Relaxed structures: Hf3NbAl2

In Hf3NbAl2, every Nb atom was replaced by Zr, Mo or W. Each began in the structure of Hf3NbAl2, and the atoms and the lattice relaxed within its symmetry.

Hf3MoAl2 (P-3m1), relaxed in PBEsol:
{"group": "P-3m1", "cell": {"a": 4.671, "c": 5.75}, "sites": [["Al", "2d", "1/3", "2/3", 0.8045], ["Hf", "1a", 0, 0, 0], ["Hf", "2d", "1/3", "2/3", 0.3225], ["Mo", "1b", 0, 0, 0.5]]}

Hf3WAl2 (P-3m1), relaxed in PBEsol:
{"group": "P-3m1", "cell": {"a": 4.672, "c": 5.753}, "sites": [["Al", "2d", "1/3", "2/3", 0.8012], ["Hf", "1a", 0, 0, 0], ["Hf", "2d", "1/3", "2/3", 0.3196], ["W", "1b", 0, 0, 0.5]]}

Hf3ZrAl2 (P-3m1), held on the lattice of Hf3NbAl2, relaxed in r2SCAN:
{"group": "P-3m1", "cell": {"a": 4.794, "c": 5.745}, "sites": [["Al", "2d", "1/3", "2/3", 0.7513], ["Hf", "1a", 0, 0, 0], ["Hf", "2d", "1/3", "2/3", 0.2488], ["Zr", "1b", 0, 0, 0.5]]}

Hf3ZrAl2 (P-3m1), held on the lattice of Hf3NbAl2, relaxed in PBEsol:
{"group": "P-3m1", "cell": {"a": 4.764, "c": 5.689}, "sites": [["Al", "2d", "1/3", "2/3", 0.7508], ["Hf", "1a", 0, 0, 0], ["Hf", "2d", "1/3", "2/3", 0.2488], ["Zr", "1b", 0, 0, 0.5]]}
